Relaxed surfaces of InSi23 (Pm-3n)

Miller indices refer to the conventional cell with roughly a = 10.2 Å. A slab's termination, or an adsorbate's site, needn't be the most stable one. Unless it was free, the lattice is the bulk crystal's, which may come from another functional.

A (111) slab (4 In and 92 Si atoms), relaxed in RPBE with the first 51 atoms held:
96
Lattice="14.5829 0 0 7.2915 12.6292 0 0 0 26.8491" pbc="T T F"
Si 7.291 4.21 10.147
In 0 0 10.448
Si 14.583 8.419 10.749
Si 8.147 2.112 10.893
Si 5.047 4.518 10.893
Si 8.681 6 10.893
Si 2.676 1.545 11.54
Si 11.907 1.545 11.54
Si 7.291 9.539 11.54
Si 13.727 3.086 11.582
Si 19.63 10.345 11.582
Si 10.392 11.827 11.582
Si 12.76 5.262 11.936
Si 18.229 8.419 11.936
Si 12.76 11.577 11.936
Si 6.436 1.124 12.29
Si 4.615 2.665 12.332
Si 9.968 2.665 12.332
Si 10.392 5.012 12.29
Si 5.047 6.494 12.29
Si 7.291 7.3 12.332
Si 15.439 2.098 12.979
Si 8.681 10.839 12.979
Si 19.63 12.321 12.979
Si 14.583 8.419 13.123
In 7.291 4.21 13.425
Si 0 0 13.726
Si 13.727 6.321 13.87
Si 16.828 8.727 13.87
Si 13.194 10.209 13.87
Si 7.291 1.119 14.517
Si 4.615 5.755 14.517
Si 9.968 5.755 14.517
Si 9.536 1.926 14.559
Si 4.191 3.408 14.559
Si 8.147 7.296 14.559
Si 10.937 0 14.913
Si 1.823 3.157 14.913
Si 9.114 9.472 14.913
Si 15.439 5.334 15.267
Si 11.907 6.874 15.309
Si 17.259 6.874 15.309
Si 11.483 9.221 15.267
Si 16.828 10.703 15.267
Si 14.583 11.51 15.309
Si 5.902 2.42 15.956
Si 9.536 3.902 15.956
Si 6.436 6.308 15.956
Si 0 0 16.1
In 14.583 8.419 16.401
Si 7.291 4.21 16.702
In 14.583 8.419 7.196
Si 0 0 7.649
Si 2.255 0.426 7.967
Si 13.087 1.74 7.967
Si 6.532 10.463 7.967
Si 14.495 5.469 8.4
Si 17.182 9.819 8.4
Si 12.071 9.971 8.4
Si 9.103 0.892 9.116
Si 3.512 4.3 9.116
Si 9.259 7.438 9.116
Si 14.469 3.196 9.242
Si 19.163 10.933 9.242
Si 10.116 11.129 9.242
Si 11.46 0.685 9.331
Si 2.155 2.362 9.331
Si 16.558 5.926 9.345
Si 11.436 7.956 9.345
Si 8.259 9.582 9.331
Si 15.754 11.376 9.345
Si 13.228 6.613 10.047
Si 16.825 8.149 10.047
Si 13.696 10.496 10.047
Si 12.345 0.273 16.817
Si 1.355 1.802 16.817
Si 8.175 10.554 16.817
Si 3.162 0.574 17.645
Si 12.505 2.451 17.645
Si 14.69 5.37 17.591
Si 12.428 6.179 17.56
Si 17.601 7.673 17.56
Si 6.208 9.604 17.645
Si 11.889 9.852 17.591
Si 17.17 10.037 17.591
Si 13.72 11.406 17.56
Si 5.387 0.917 17.681
Si 11.095 4.207 17.681
Si 5.392 7.505 17.681
Si 14.591 3.11 18.2
Si 9.981 11.067 18.2
Si 19.177 11.081 18.2
Si 16.082 6.626 19.053
Si 12.281 8.018 19.053
Si 15.386 10.614 19.053
Si 14.583 8.419 19.164

A (111) slab (4 In and 92 Si atoms), relaxed in RPBE with the first 72 atoms held:
96
Lattice="14.5829 0 0 7.2915 12.6292 0 0 0 26.8491" pbc="T T F"
In 14.583 8.419 5.946
Si 0 0 6.399
Si 2.255 0.426 6.717
Si 13.087 1.74 6.717
Si 6.532 10.463 6.717
Si 14.495 5.469 7.15
Si 17.182 9.819 7.15
Si 12.071 9.971 7.15
Si 9.103 0.892 7.866
Si 3.512 4.3 7.866
Si 9.259 7.438 7.866
Si 14.469 3.196 7.992
Si 19.163 10.933 7.992
Si 10.116 11.129 7.992
Si 11.46 0.685 8.081
Si 2.155 2.362 8.081
Si 16.558 5.926 8.095
Si 11.436 7.956 8.095
Si 8.259 9.582 8.081
Si 15.754 11.376 8.095
Si 13.228 6.613 8.797
Si 16.825 8.149 8.797
Si 13.696 10.496 8.797
Si 7.291 4.21 8.897
In 0 0 9.198
Si 14.583 8.419 9.499
Si 8.147 2.112 9.643
Si 5.047 4.518 9.643
Si 8.681 6 9.643
Si 2.676 1.545 10.29
Si 11.907 1.545 10.29
Si 13.727 3.086 10.332
Si 7.291 9.539 10.29
Si 19.63 10.345 10.332
Si 10.392 11.827 10.332
Si 12.76 5.262 10.686
Si 18.229 8.419 10.686
Si 12.76 11.577 10.686
Si 6.436 1.124 11.04
Si 10.392 5.012 11.04
Si 5.047 6.494 11.04
Si 4.615 2.665 11.082
Si 9.968 2.665 11.082
Si 7.291 7.3 11.082
Si 15.439 2.098 11.729
Si 8.681 10.839 11.729
Si 19.63 12.321 11.729
Si 14.583 8.419 11.873
In 7.291 4.21 12.175
Si 0 0 12.476
Si 13.727 6.321 12.62
Si 16.828 8.727 12.62
Si 13.194 10.209 12.62
Si 7.291 1.119 13.267
Si 9.536 1.926 13.309
Si 4.191 3.408 13.309
Si 4.615 5.755 13.267
Si 9.968 5.755 13.267
Si 8.147 7.296 13.309
Si 10.937 0 13.663
Si 1.823 3.157 13.663
Si 9.114 9.472 13.663
Si 15.439 5.334 14.017
Si 11.483 9.221 14.017
Si 16.828 10.703 14.017
Si 11.907 6.874 14.059
Si 17.259 6.874 14.059
Si 14.583 11.51 14.059
Si 5.902 2.42 14.706
Si 9.536 3.902 14.706
Si 6.436 6.308 14.706
Si 0 0 14.85
Si 7.291 4.21 15.073
In 14.583 8.419 15.291
Si 12.344 0.278 15.569
Si 1.36 1.8 15.569
Si 8.171 10.551 15.569
Si 3.192 0.565 16.347
Si 12.498 2.482 16.347
Si 14.668 5.33 16.331
Si 12.403 6.138 16.3
Si 17.649 7.672 16.3
Si 6.185 9.583 16.347
Si 11.864 9.89 16.331
Si 17.216 10.038 16.331
Si 13.697 11.449 16.3
Si 5.411 0.991 16.522
Si 11.019 4.191 16.522
Si 5.444 7.447 16.522
Si 14.589 3.079 16.984
Si 9.955 11.084 16.984
Si 19.205 11.095 16.984
Si 16.068 6.64 17.742
Si 12.299 8.024 17.742
Si 15.382 10.595 17.742
Si 14.583 8.419 18.012

A (111) slab (4 In and 92 Si atoms), relaxed in RPBE with the first 71 atoms held:
96
Lattice="14.5829 0 0 7.2915 12.6292 0 0 0 26.8491" pbc="T T F"
Si 14.583 8.419 6.435
Si 16.082 6.626 6.546
Si 12.281 8.018 6.546
Si 15.386 10.614 6.546
Si 14.591 3.11 7.399
Si 9.981 11.067 7.399
Si 19.177 11.081 7.399
Si 5.387 0.917 7.918
Si 11.095 4.207 7.918
Si 5.392 7.505 7.918
Si 3.162 0.574 7.954
Si 12.505 2.451 7.954
Si 14.69 5.37 8.008
Si 12.428 6.179 8.039
Si 17.601 7.673 8.039
Si 6.208 9.604 7.954
Si 11.889 9.852 8.008
Si 17.17 10.037 8.008
Si 13.72 11.406 8.039
Si 12.345 0.273 8.782
Si 1.355 1.802 8.782
Si 8.175 10.554 8.782
Si 7.291 4.21 8.897
In 14.583 8.419 9.198
Si 0 0 9.499
Si 5.902 2.42 9.643
Si 9.536 3.902 9.643
Si 6.436 6.308 9.643
Si 15.439 5.334 10.332
Si 11.907 6.874 10.29
Si 17.259 6.874 10.29
Si 11.483 9.221 10.332
Si 16.828 10.703 10.332
Si 14.583 11.51 10.29
Si 10.937 0 10.686
Si 1.823 3.157 10.686
Si 9.114 9.472 10.686
Si 9.536 1.926 11.04
Si 4.191 3.408 11.04
Si 8.147 7.296 11.04
Si 7.291 1.119 11.082
Si 4.615 5.755 11.082
Si 9.968 5.755 11.082
Si 13.727 6.321 11.729
Si 16.828 8.727 11.729
Si 13.194 10.209 11.729
Si 0 0 11.873
In 7.291 4.21 12.175
Si 14.583 8.419 12.476
Si 15.439 2.098 12.62
Si 8.681 10.839 12.62
Si 19.63 12.321 12.62
Si 6.436 1.124 13.309
Si 4.615 2.665 13.267
Si 9.968 2.665 13.267
Si 10.392 5.012 13.309
Si 5.047 6.494 13.309
Si 7.291 7.3 13.267
Si 12.76 5.262 13.663
Si 18.229 8.419 13.663
Si 12.76 11.577 13.663
Si 13.727 3.086 14.017
Si 19.63 10.345 14.017
Si 10.392 11.827 14.017
Si 2.676 1.545 14.059
Si 11.907 1.545 14.059
Si 7.291 9.539 14.059
Si 8.147 2.112 14.706
Si 5.047 4.518 14.706
Si 8.681 6 14.706
Si 14.583 8.419 14.85
Si 7.291 4.21 15.059
In 0 0 15.335
Si 13.226 6.614 15.552
Si 16.825 8.147 15.552
Si 13.698 10.497 15.552
Si 11.44 0.697 16.269
Si 2.175 2.373 16.269
Si 16.591 5.917 16.257
Si 11.412 7.932 16.257
Si 8.259 9.559 16.269
Si 15.746 11.409 16.257
Si 14.485 3.197 16.352
Si 19.154 10.946 16.352
Si 10.109 11.115 16.352
Si 9.079 0.935 16.539
Si 3.561 4.299 16.539
Si 9.234 7.395 16.539
Si 14.516 5.469 17.186
Si 17.172 9.837 17.186
Si 12.061 9.953 17.186
Si 2.236 0.418 17.615
Si 13.103 1.728 17.615
Si 6.535 10.484 17.615
Si 0 0 18.078
In 14.583 8.419 18.388

A (111) slab with H added as an adsorbate (1 H, 4 In and 92 Si atoms), relaxed in RPBE with the first 72 atoms held:
97
Lattice="14.5829 0 0 7.2915 12.6292 0 0 0 26.8491" pbc="T T F"
In 14.583 8.419 5.946
Si 0 0 6.399
Si 2.255 0.426 6.717
Si 13.087 1.74 6.717
Si 6.532 10.463 6.717
Si 14.495 5.469 7.15
Si 17.182 9.819 7.15
Si 12.071 9.971 7.15
Si 9.103 0.892 7.866
Si 3.512 4.3 7.866
Si 9.259 7.438 7.866
Si 14.469 3.196 7.992
Si 19.163 10.933 7.992
Si 10.116 11.129 7.992
Si 11.46 0.685 8.081
Si 2.155 2.362 8.081
Si 16.558 5.926 8.095
Si 11.436 7.956 8.095
Si 8.259 9.582 8.081
Si 15.754 11.376 8.095
Si 13.228 6.613 8.797
Si 16.825 8.149 8.797
Si 13.696 10.496 8.797
Si 7.291 4.21 8.897
In 0 0 9.198
Si 14.583 8.419 9.499
Si 8.147 2.112 9.643
Si 5.047 4.518 9.643
Si 8.681 6 9.643
Si 2.676 1.545 10.29
Si 11.907 1.545 10.29
Si 13.727 3.086 10.332
Si 7.291 9.539 10.29
Si 19.63 10.345 10.332
Si 10.392 11.827 10.332
Si 12.76 5.262 10.686
Si 18.229 8.419 10.686
Si 12.76 11.577 10.686
Si 6.436 1.124 11.04
Si 10.392 5.012 11.04
Si 5.047 6.494 11.04
Si 4.615 2.665 11.082
Si 9.968 2.665 11.082
Si 7.291 7.3 11.082
Si 15.439 2.098 11.729
Si 8.681 10.839 11.729
Si 19.63 12.321 11.729
Si 14.583 8.419 11.873
In 7.291 4.21 12.175
Si 0 0 12.476
Si 13.727 6.321 12.62
Si 16.828 8.727 12.62
Si 13.194 10.209 12.62
Si 7.291 1.119 13.267
Si 9.536 1.926 13.309
Si 4.191 3.408 13.309
Si 4.615 5.755 13.267
Si 9.968 5.755 13.267
Si 8.147 7.296 13.309
Si 10.937 0 13.663
Si 1.823 3.157 13.663
Si 9.114 9.472 13.663
Si 15.439 5.334 14.017
Si 11.483 9.221 14.017
Si 16.828 10.703 14.017
Si 11.907 6.874 14.059
Si 17.259 6.874 14.059
Si 14.583 11.51 14.059
Si 5.902 2.42 14.706
Si 9.536 3.902 14.706
Si 6.436 6.308 14.706
Si 0 0 14.85
Si 7.291 4.208 15.072
In 14.582 8.413 15.283
Si 12.344 0.27 15.568
Si 1.375 1.789 15.564
Si 8.17 10.542 15.57
Si 14.676 5.352 16.334
Si 12.411 6.153 16.304
Si 17.634 7.67 16.304
Si 6.188 9.574 16.346
Si 11.845 9.861 16.337
Si 17.182 10.033 16.338
Si 13.681 11.41 16.291
Si 5.333 0.903 16.399
Si 12.475 2.46 16.375
Si 3.146 0.581 16.482
Si 11.04 4.201 16.495
Si 5.43 7.447 16.512
Si 14.573 3.09 16.92
Si 19.189 11.072 16.947
Si 9.921 11.011 17.084
Si 16.07 6.64 17.764
Si 12.284 8.012 17.772
Si 15.367 10.611 17.768
Si 14.574 8.422 18.001
H 9.544 10.769 18.518

A (111) slab with H added as an adsorbate (1 H, 4 In and 92 Si atoms), relaxed in RPBE with the first 72 atoms held:
97
Lattice="14.5829 0 0 7.2915 12.6292 0 0 0 26.8491" pbc="T T F"
In 14.583 8.419 5.946
Si 0 0 6.399
Si 2.255 0.426 6.717
Si 13.087 1.74 6.717
Si 6.532 10.463 6.717
Si 14.495 5.469 7.15
Si 17.182 9.819 7.15
Si 12.071 9.971 7.15
Si 9.103 0.892 7.866
Si 3.512 4.3 7.866
Si 9.259 7.438 7.866
Si 14.469 3.196 7.992
Si 19.163 10.933 7.992
Si 10.116 11.129 7.992
Si 11.46 0.685 8.081
Si 2.155 2.362 8.081
Si 16.558 5.926 8.095
Si 11.436 7.956 8.095
Si 8.259 9.582 8.081
Si 15.754 11.376 8.095
Si 13.228 6.613 8.797
Si 16.825 8.149 8.797
Si 13.696 10.496 8.797
Si 7.291 4.21 8.897
In 0 0 9.198
Si 14.583 8.419 9.499
Si 8.147 2.112 9.643
Si 5.047 4.518 9.643
Si 8.681 6 9.643
Si 2.676 1.545 10.29
Si 11.907 1.545 10.29
Si 13.727 3.086 10.332
Si 7.291 9.539 10.29
Si 19.63 10.345 10.332
Si 10.392 11.827 10.332
Si 12.76 5.262 10.686
Si 18.229 8.419 10.686
Si 12.76 11.577 10.686
Si 6.436 1.124 11.04
Si 10.392 5.012 11.04
Si 5.047 6.494 11.04
Si 4.615 2.665 11.082
Si 9.968 2.665 11.082
Si 7.291 7.3 11.082
Si 15.439 2.098 11.729
Si 8.681 10.839 11.729
Si 19.63 12.321 11.729
Si 14.583 8.419 11.873
In 7.291 4.21 12.175
Si 0 0 12.476
Si 13.727 6.321 12.62
Si 16.828 8.727 12.62
Si 13.194 10.209 12.62
Si 7.291 1.119 13.267
Si 9.536 1.926 13.309
Si 4.191 3.408 13.309
Si 4.615 5.755 13.267
Si 9.968 5.755 13.267
Si 8.147 7.296 13.309
Si 10.937 0 13.663
Si 1.823 3.157 13.663
Si 9.114 9.472 13.663
Si 15.439 5.334 14.017
Si 11.483 9.221 14.017
Si 16.828 10.703 14.017
Si 11.907 6.874 14.059
Si 17.259 6.874 14.059
Si 14.583 11.51 14.059
Si 5.902 2.42 14.706
Si 9.536 3.902 14.706
Si 6.436 6.308 14.706
Si 0 0 14.85
Si 7.292 4.211 15.048
In 14.543 8.294 15.213
Si 12.346 0.29 15.575
Si 1.312 1.837 15.59
Si 8.146 10.543 15.565
Si 3.165 0.572 16.313
Si 12.597 2.53 16.307
Si 14.637 5.181 16.315
Si 12.367 6.027 16.273
Si 17.772 7.723 16.258
Si 6.108 9.616 16.317
Si 11.841 9.963 16.293
Si 17.328 10.091 16.314
Si 13.659 11.534 16.275
Si 5.378 1.064 16.579
Si 10.974 4.11 16.588
Si 5.542 7.421 16.617
Si 9.912 11.101 17.017
Si 19.247 11.193 17.149
Si 14.656 3.002 17.248
Si 15.999 6.747 17.476
Si 12.357 8.026 17.568
Si 15.391 10.611 17.643
Si 14.565 8.432 18.083
H 15.728 11.409 18.871

A (111) slab with H added as an adsorbate (1 H, 4 In and 92 Si atoms), relaxed in RPBE with the first 71 atoms held:
97
Lattice="14.5829 0 0 7.2915 12.6292 0 0 0 26.8491" pbc="T T F"
Si 14.583 8.419 6.435
Si 16.082 6.626 6.546
Si 12.281 8.018 6.546
Si 15.386 10.614 6.546
Si 14.591 3.11 7.399
Si 9.981 11.067 7.399
Si 19.177 11.081 7.399
Si 5.387 0.917 7.918
Si 11.095 4.207 7.918
Si 5.392 7.505 7.918
Si 3.162 0.574 7.954
Si 12.505 2.451 7.954
Si 14.69 5.37 8.008
Si 12.428 6.179 8.039
Si 17.601 7.673 8.039
Si 6.208 9.604 7.954
Si 11.889 9.852 8.008
Si 17.17 10.037 8.008
Si 13.72 11.406 8.039
Si 12.345 0.273 8.782
Si 1.355 1.802 8.782
Si 8.175 10.554 8.782
Si 7.291 4.21 8.897
In 14.583 8.419 9.198
Si 0 0 9.499
Si 5.902 2.42 9.643
Si 9.536 3.902 9.643
Si 6.436 6.308 9.643
Si 15.439 5.334 10.332
Si 11.907 6.874 10.29
Si 17.259 6.874 10.29
Si 11.483 9.221 10.332
Si 16.828 10.703 10.332
Si 14.583 11.51 10.29
Si 10.937 0 10.686
Si 1.823 3.157 10.686
Si 9.114 9.472 10.686
Si 9.536 1.926 11.04
Si 4.191 3.408 11.04
Si 8.147 7.296 11.04
Si 7.291 1.119 11.082
Si 4.615 5.755 11.082
Si 9.968 5.755 11.082
Si 13.727 6.321 11.729
Si 16.828 8.727 11.729
Si 13.194 10.209 11.729
Si 0 0 11.873
In 7.291 4.21 12.175
Si 14.583 8.419 12.476
Si 15.439 2.098 12.62
Si 8.681 10.839 12.62
Si 19.63 12.321 12.62
Si 6.436 1.124 13.309
Si 4.615 2.665 13.267
Si 9.968 2.665 13.267
Si 10.392 5.012 13.309
Si 5.047 6.494 13.309
Si 7.291 7.3 13.267
Si 12.76 5.262 13.663
Si 18.229 8.419 13.663
Si 12.76 11.577 13.663
Si 13.727 3.086 14.017
Si 19.63 10.345 14.017
Si 10.392 11.827 14.017
Si 2.676 1.545 14.059
Si 11.907 1.545 14.059
Si 7.291 9.539 14.059
Si 8.147 2.112 14.706
Si 5.047 4.518 14.706
Si 8.681 6 14.706
Si 14.583 8.419 14.85
Si 7.29 4.21 15.047
In 7.392 12.506 15.256
Si 13.219 6.62 15.555
Si 16.824 8.158 15.561
Si 13.696 10.501 15.554
Si 11.403 7.957 16.245
Si 11.394 0.726 16.266
Si 2.154 2.4 16.256
Si 14.474 3.236 16.342
Si 16.585 5.922 16.267
Si 8.256 9.555 16.279
Si 19.136 10.981 16.333
Si 15.741 11.438 16.266
Si 10.13 11.116 16.358
Si 9.037 0.977 16.593
Si 3.565 4.309 16.551
Si 9.231 7.39 16.551
Si 14.505 5.487 17.207
Si 17.172 9.863 17.185
Si 12.067 9.962 17.205
Si 2.214 0.434 17.587
Si 13.064 1.777 17.637
Si 6.516 10.505 17.594
Si 7.291 12.626 18.053
In 14.593 8.456 18.49
H 12.546 2.447 18.882

A (111) slab with OH added as an adsorbate (1 H, 4 In, 1 O and 92 Si atoms), relaxed in RPBE with the first 72 atoms held:
98
Lattice="14.5829 0 0 7.2915 12.6292 0 0 0 26.8491" pbc="T T F"
In 14.583 8.419 5.946
Si 0 0 6.399
Si 2.255 0.426 6.717
Si 13.087 1.74 6.717
Si 6.532 10.463 6.717
Si 14.495 5.469 7.15
Si 17.182 9.819 7.15
Si 12.071 9.971 7.15
Si 9.103 0.892 7.866
Si 3.512 4.3 7.866
Si 9.259 7.438 7.866
Si 14.469 3.196 7.992
Si 19.163 10.933 7.992
Si 10.116 11.129 7.992
Si 11.46 0.685 8.081
Si 2.155 2.362 8.081
Si 16.558 5.926 8.095
Si 11.436 7.956 8.095
Si 8.259 9.582 8.081
Si 15.754 11.376 8.095
Si 13.228 6.613 8.797
Si 16.825 8.149 8.797
Si 13.696 10.496 8.797
Si 7.291 4.21 8.897
In 0 0 9.198
Si 14.583 8.419 9.499
Si 8.147 2.112 9.643
Si 5.047 4.518 9.643
Si 8.681 6 9.643
Si 2.676 1.545 10.29
Si 11.907 1.545 10.29
Si 13.727 3.086 10.332
Si 7.291 9.539 10.29
Si 19.63 10.345 10.332
Si 10.392 11.827 10.332
Si 12.76 5.262 10.686
Si 18.229 8.419 10.686
Si 12.76 11.577 10.686
Si 6.436 1.124 11.04
Si 10.392 5.012 11.04
Si 5.047 6.494 11.04
Si 4.615 2.665 11.082
Si 9.968 2.665 11.082
Si 7.291 7.3 11.082
Si 15.439 2.098 11.729
Si 8.681 10.839 11.729
Si 19.63 12.321 11.729
Si 14.583 8.419 11.873
In 7.291 4.21 12.175
Si 0 0 12.476
Si 13.727 6.321 12.62
Si 16.828 8.727 12.62
Si 13.194 10.209 12.62
Si 7.291 1.119 13.267
Si 9.536 1.926 13.309
Si 4.191 3.408 13.309
Si 4.615 5.755 13.267
Si 9.968 5.755 13.267
Si 8.147 7.296 13.309
Si 10.937 0 13.663
Si 1.823 3.157 13.663
Si 9.114 9.472 13.663
Si 15.439 5.334 14.017
Si 11.483 9.221 14.017
Si 16.828 10.703 14.017
Si 11.907 6.874 14.059
Si 17.259 6.874 14.059
Si 14.583 11.51 14.059
Si 5.902 2.42 14.706
Si 9.536 3.902 14.706
Si 6.436 6.308 14.706
Si 0 0 14.85
Si 7.292 4.211 15.113
In 14.704 8.503 15.252
Si 12.329 0.126 15.618
Si 1.387 1.774 15.552
Si 8.12 10.516 15.564
Si 11.293 4.165 16.247
Si 5.253 0.868 16.34
Si 14.684 5.458 16.326
Si 12.433 6.251 16.319
Si 17.71 7.665 16.297
Si 6.071 9.587 16.302
Si 11.847 9.835 16.335
Si 17.316 10.056 16.329
Si 13.657 11.408 16.279
Si 3.077 0.582 16.638
Si 14.413 3.162 16.606
Si 5.499 7.403 16.592
Si 12.361 2.237 16.678
Si 9.892 10.953 17.105
Si 19.224 11.114 17.256
Si 15.365 10.5 17.64
Si 16.117 6.649 17.783
Si 12.183 8.023 17.898
Si 14.523 8.361 17.985
O 9.532 10.638 18.714
H 9.962 9.833 19.054

A (111) slab with OH added as an adsorbate (1 H, 4 In, 1 O and 92 Si atoms), relaxed in RPBE with the first 72 atoms held:
98
Lattice="14.5829 0 0 7.2915 12.6292 0 0 0 26.8491" pbc="T T F"
In 14.583 8.419 5.946
Si 0 0 6.399
Si 2.255 0.426 6.717
Si 13.087 1.74 6.717
Si 6.532 10.463 6.717
Si 14.495 5.469 7.15
Si 17.182 9.819 7.15
Si 12.071 9.971 7.15
Si 9.103 0.892 7.866
Si 3.512 4.3 7.866
Si 9.259 7.438 7.866
Si 14.469 3.196 7.992
Si 19.163 10.933 7.992
Si 10.116 11.129 7.992
Si 11.46 0.685 8.081
Si 2.155 2.362 8.081
Si 16.558 5.926 8.095
Si 11.436 7.956 8.095
Si 8.259 9.582 8.081
Si 15.754 11.376 8.095
Si 13.228 6.613 8.797
Si 16.825 8.149 8.797
Si 13.696 10.496 8.797
Si 7.291 4.21 8.897
In 0 0 9.198
Si 14.583 8.419 9.499
Si 8.147 2.112 9.643
Si 5.047 4.518 9.643
Si 8.681 6 9.643
Si 2.676 1.545 10.29
Si 11.907 1.545 10.29
Si 13.727 3.086 10.332
Si 7.291 9.539 10.29
Si 19.63 10.345 10.332
Si 10.392 11.827 10.332
Si 12.76 5.262 10.686
Si 18.229 8.419 10.686
Si 12.76 11.577 10.686
Si 6.436 1.124 11.04
Si 10.392 5.012 11.04
Si 5.047 6.494 11.04
Si 4.615 2.665 11.082
Si 9.968 2.665 11.082
Si 7.291 7.3 11.082
Si 15.439 2.098 11.729
Si 8.681 10.839 11.729
Si 19.63 12.321 11.729
Si 14.583 8.419 11.873
In 7.291 4.21 12.175
Si 0 0 12.476
Si 13.727 6.321 12.62
Si 16.828 8.727 12.62
Si 13.194 10.209 12.62
Si 7.291 1.119 13.267
Si 9.536 1.926 13.309
Si 4.191 3.408 13.309
Si 4.615 5.755 13.267
Si 9.968 5.755 13.267
Si 8.147 7.296 13.309
Si 10.937 0 13.663
Si 1.823 3.157 13.663
Si 9.114 9.472 13.663
Si 15.439 5.334 14.017
Si 11.483 9.221 14.017
Si 16.828 10.703 14.017
Si 11.907 6.874 14.059
Si 17.259 6.874 14.059
Si 14.583 11.51 14.059
Si 5.902 2.42 14.706
Si 9.536 3.902 14.706
Si 6.436 6.308 14.706
Si 0 0 14.85
Si 7.294 4.211 15.077
In 14.568 8.233 15.236
Si 8.055 10.503 15.538
Si 12.338 0.26 15.594
Si 1.231 1.891 15.613
Si 5.254 0.838 16.305
Si 12.588 2.517 16.296
Si 14.639 5.181 16.314
Si 12.374 6.067 16.288
Si 17.81 7.711 16.252
Si 11.968 9.81 16.326
Si 17.384 10.082 16.294
Si 13.724 11.427 16.292
Si 6.01 9.618 16.387
Si 3.029 0.71 16.551
Si 11.001 4.124 16.553
Si 10.036 11.1 16.625
Si 5.569 7.391 16.657
Si 14.614 3.02 17.305
Si 19.218 11.253 17.291
Si 16.014 6.743 17.471
Si 15.479 10.567 17.686
Si 12.271 7.952 17.774
Si 14.551 8.396 18.068
O 15.848 11.526 19.013
H 16.804 11.68 19.119

A (111) slab with OH added as an adsorbate (1 H, 4 In, 1 O and 92 Si atoms), relaxed in RPBE with the first 71 atoms held:
98
Lattice="14.5829 0 0 7.2915 12.6292 0 0 0 26.8491" pbc="T T F"
Si 14.583 8.419 6.435
Si 16.082 6.626 6.546
Si 12.281 8.018 6.546
Si 15.386 10.614 6.546
Si 14.591 3.11 7.399
Si 9.981 11.067 7.399
Si 19.177 11.081 7.399
Si 5.387 0.917 7.918
Si 11.095 4.207 7.918
Si 5.392 7.505 7.918
Si 3.162 0.574 7.954
Si 12.505 2.451 7.954
Si 14.69 5.37 8.008
Si 12.428 6.179 8.039
Si 17.601 7.673 8.039
Si 6.208 9.604 7.954
Si 11.889 9.852 8.008
Si 17.17 10.037 8.008
Si 13.72 11.406 8.039
Si 12.345 0.273 8.782
Si 1.355 1.802 8.782
Si 8.175 10.554 8.782
Si 7.291 4.21 8.897
In 14.583 8.419 9.198
Si 0 0 9.499
Si 5.902 2.42 9.643
Si 9.536 3.902 9.643
Si 6.436 6.308 9.643
Si 15.439 5.334 10.332
Si 11.907 6.874 10.29
Si 17.259 6.874 10.29
Si 11.483 9.221 10.332
Si 16.828 10.703 10.332
Si 14.583 11.51 10.29
Si 10.937 0 10.686
Si 1.823 3.157 10.686
Si 9.114 9.472 10.686
Si 9.536 1.926 11.04
Si 4.191 3.408 11.04
Si 8.147 7.296 11.04
Si 7.291 1.119 11.082
Si 4.615 5.755 11.082
Si 9.968 5.755 11.082
Si 13.727 6.321 11.729
Si 16.828 8.727 11.729
Si 13.194 10.209 11.729
Si 0 0 11.873
In 7.291 4.21 12.175
Si 14.583 8.419 12.476
Si 15.439 2.098 12.62
Si 8.681 10.839 12.62
Si 19.63 12.321 12.62
Si 6.436 1.124 13.309
Si 4.615 2.665 13.267
Si 9.968 2.665 13.267
Si 10.392 5.012 13.309
Si 5.047 6.494 13.309
Si 7.291 7.3 13.267
Si 12.76 5.262 13.663
Si 18.229 8.419 13.663
Si 12.76 11.577 13.663
Si 13.727 3.086 14.017
Si 19.63 10.345 14.017
Si 10.392 11.827 14.017
Si 2.676 1.545 14.059
Si 11.907 1.545 14.059
Si 7.291 9.539 14.059
Si 8.147 2.112 14.706
Si 5.047 4.518 14.706
Si 8.681 6 14.706
Si 14.583 8.419 14.85
Si 7.292 4.211 15.047
In 21.746 12.611 15.266
Si 13.23 6.615 15.564
Si 16.829 8.154 15.557
Si 13.698 10.497 15.565
Si 8.305 9.534 16.248
Si 15.771 11.399 16.25
Si 11.431 0.697 16.271
Si 2.232 2.398 16.27
Si 14.537 3.202 16.326
Si 16.613 5.91 16.259
Si 11.417 7.948 16.292
Si 19.135 10.928 16.346
Si 10.144 11.089 16.321
Si 9.069 0.938 16.557
Si 3.619 4.321 16.593
Si 9.246 7.362 16.572
Si 14.535 5.458 17.187
Si 17.178 9.825 17.221
Si 12.085 9.969 17.247
Si 6.579 10.534 17.529
Si 2.35 0.421 17.642
Si 13.16 1.702 17.555
Si 0.034 0.004 18.108
In 14.644 8.358 18.517
O 3.393 0.587 18.953
H 11.18 12.404 19.156
